Relaxed point defects in Y13Mg2 (C2/m)

Each is one defect in a periodic cell, named by the atoms that it adds and removes. Nearby atoms may have rearranged, and its site needn't be the most stable one. Unless it was free, the lattice is the bulk crystal's, which may come from another functional.

One Y vacancy (Mg8Y51, net moment 1.1 μB), relaxed in r2SCAN:
59
Lattice="12.3962 0 0.036 13.4544 -8.9803 8.6943 -13.4544 -8.9803 -8.6943" pbc="T T T"
Y -1.065 -8.979 -8.625
Y -6.292 -10.734 -5.75
Mg -3.142 -8.968 -5.813
Mg 3.058 -8.983 -5.798
Y -6.262 -7.237 -5.768
Y -0.065 -10.728 -5.735
Y -0.063 -7.209 -5.736
Y 2.09 -14.393 -2.878
Y -4.122 -14.339 -2.887
Y -1.025 -12.609 -2.894
Y 2.136 -10.751 -2.905
Y -4.077 -10.709 -2.917
Mg -1.005 -8.976 -2.86
Y -4.064 -7.218 -2.932
Y 2.119 -7.246 -2.895
Y 5.172 -5.368 -2.858
Y -1.004 -5.334 -2.892
Y -4.151 -3.574 -2.898
Y 2.101 -3.585 -2.913
Y 5.179 -12.577 -2.832
Mg 5.196 -8.962 -2.838
Y 3.106 -16.207 -0.003
Y 9.308 -16.183 0.016
Y 6.212 -14.363 0.026
Y 12.413 -14.329 0.049
Y 3.092 -12.642 0.009
Y 9.266 -12.583 0.037
Y -0.044 -10.753 -0.049
Y 6.192 -10.713 0.034
Y 3.088 -9.016 -0.038
Y 9.28 -8.966 0.032
Y 6.198 -7.193 -0.005
Y 12.399 -7.221 0.044
Y 3.103 -5.43 0.028
Y 9.298 -5.342 0.014
Y 0.026 -3.628 -0.007
Y 6.19 -3.598 -0.001
Y 3.098 -1.805 -0.006
Y 9.3 -1.756 0.05
Y 6.198 -0.01 0.014
Y 16.531 -14.427 2.92
Y 10.319 -14.312 2.907
Y 7.184 -12.579 2.913
Y 13.432 -12.505 2.926
Y 10.268 -10.717 2.931
Mg 13.325 -8.965 2.876
Mg 7.301 -8.923 2.884
Y 10.283 -7.209 2.943
Y 7.207 -5.381 2.893
Y 13.442 -5.417 2.918
Y 16.526 -3.679 2.928
Y 10.321 -3.606 2.909
Y 16.512 -7.43 3.018
Y 18.608 -10.662 5.748
Y 12.438 -10.717 5.819
Mg 9.335 -8.981 5.834
Y 12.477 -7.247 5.778
Y 18.707 -7.207 5.821
Mg 15.489 -8.955 5.927

One Mg vacancy (Mg7Y52, net moment 1.6 μB), relaxed in r2SCAN:
59
Lattice="12.3962 0 0.036 13.4544 -8.9803 8.6943 -13.4544 -8.9803 -8.6943" pbc="T T T"
Mg -3.185 -8.98 -5.82
Y -6.33 -10.733 -5.733
Y -0.129 -10.733 -5.746
Y -6.33 -7.228 -5.733
Y -0.129 -7.228 -5.746
Y -4.12 -14.358 -2.885
Y 2.075 -14.37 -2.851
Y -1.014 -12.591 -2.89
Y -4.071 -10.727 -2.926
Y 2.16 -10.728 -2.941
Mg -0.996 -8.98 -2.865
Y -4.071 -7.234 -2.926
Y 2.16 -7.232 -2.941
Y -1.014 -5.37 -2.89
Y -4.12 -3.602 -2.885
Y 2.075 -3.59 -2.851
Y 5.186 -12.604 -2.849
Mg 5.256 -8.98 -2.76
Y 5.186 -5.356 -2.849
Y 9.284 -16.194 0.036
Y 12.386 -14.355 0.03
Y 6.195 -14.345 0.036
Y 3.092 -12.59 -0.018
Y 9.3 -12.598 0.024
Y 0.008 -10.757 -0.026
Y 6.206 -10.757 0.036
Y 3.109 -8.98 -0.037
Y 9.306 -8.98 0.012
Y 0.008 -7.204 -0.026
Y 6.206 -7.204 0.036
Y 3.092 -5.371 -0.018
Y 9.3 -5.363 0.024
Y 6.195 -3.616 0.036
Y 12.386 -3.606 0.03
Y 9.284 -1.766 0.036
Y 3.106 -16.177 0.069
Y 3.106 -1.783 0.069
Y 10.299 -14.352 2.907
Y 16.503 -14.258 2.93
Y 7.218 -12.584 2.908
Y 13.409 -12.592 2.903
Y 10.279 -10.721 2.931
Mg 7.214 -8.98 2.876
Mg 13.397 -8.98 2.869
Y 10.279 -7.24 2.931
Y 7.218 -5.377 2.908
Y 13.409 -5.368 2.903
Y 16.503 -3.703 2.93
Y 10.299 -3.609 2.907
Y 16.459 -10.709 2.963
Y 16.459 -7.251 2.963
Y 12.467 -10.719 5.772
Y 18.664 -10.721 5.814
Mg 9.338 -8.98 5.837
Y 12.467 -7.241 5.772
Y 18.664 -7.239 5.814
Mg 15.552 -8.98 5.891
Y 13.451 -8.98 8.692
Y 19.702 -8.98 8.69
